Relaxed surfaces of ScS4Bi2Br (P21/m)

Miller indices refer to the conventional cell with roughly a = 22.4 Å, b = 3.9 Å, c = 9.5 Å, beta = 90.5°. A slab's termination, or an adsorbate's site, needn't be the most stable one. Unless it was free, the lattice is the bulk crystal's, which may come from another functional.

A (001) slab (16 Bi, 8 Br, 32 S and 8 Sc atoms), relaxed in r2SCAN+rVV10:
64
Lattice="3.8569 0 0 0 22.168 0 0 0 33.9033" pbc="T T F"
S 0.964 6.681 7.183
S 2.893 10.055 8.217
Bi 2.893 5.316 8.413
Br 0.964 2.809 8.664
S 0.964 21.218 8.837
Sc 0.964 8.501 9.033
S 2.893 17.853 9.456
Bi 2.893 0.382 10.098
Br 0.964 14.101 10.055
S 2.893 7.163 10.218
Bi 2.893 11.338 10.458
Sc 0.964 19.246 10.49
S 0.964 9.789 11.315
Bi 2.893 16.178 11.406
S 2.893 4.102 11.583
S 2.893 20.535 11.795
S 0.964 1.271 12.365
S 0.964 17.675 12.526
Bi 0.964 5.61 12.641
Sc 2.893 2.595 13.639
S 2.893 11.496 13.716
S 0.964 14.586 13.902
Br 2.893 7.636 14.082
Bi 0.964 21.483 14.109
S 0.964 3.954 14.647
Bi 0.964 10.198 15.012
Sc 2.893 13.572 15.234
S 2.893 0.658 15.354
Bi 0.964 16.699 15.541
Br 2.893 19.146 15.607
S 0.964 12.351 16.597
S 2.893 15.473 16.894
S 0.964 6.411 17.009
S 2.893 9.534 17.306
Br 0.964 2.738 18.296
Bi 2.893 5.185 18.363
S 0.964 21.227 18.549
Sc 0.964 8.313 18.669
Bi 2.893 11.686 18.891
S 2.893 17.93 19.257
Bi 2.893 0.401 19.794
Br 0.964 14.248 19.821
S 2.893 7.298 20.002
S 0.964 10.389 20.187
Sc 0.964 19.289 20.264
Bi 2.893 16.274 21.262
S 2.893 4.209 21.378
S 2.893 20.613 21.539
S 0.964 1.35 22.108
S 0.964 17.783 22.32
Bi 0.964 5.707 22.498
S 2.893 12.096 22.588
Sc 2.893 2.639 23.413
Bi 0.964 10.546 23.445
S 0.964 14.721 23.686
Br 2.893 7.784 23.848
Bi 0.964 21.502 23.805
S 0.964 4.031 24.447
Sc 2.893 13.383 24.87
S 2.893 0.666 25.066
Br 2.893 19.076 25.24
Bi 0.964 16.568 25.491
S 0.964 11.829 25.686
S 2.893 15.203 26.72
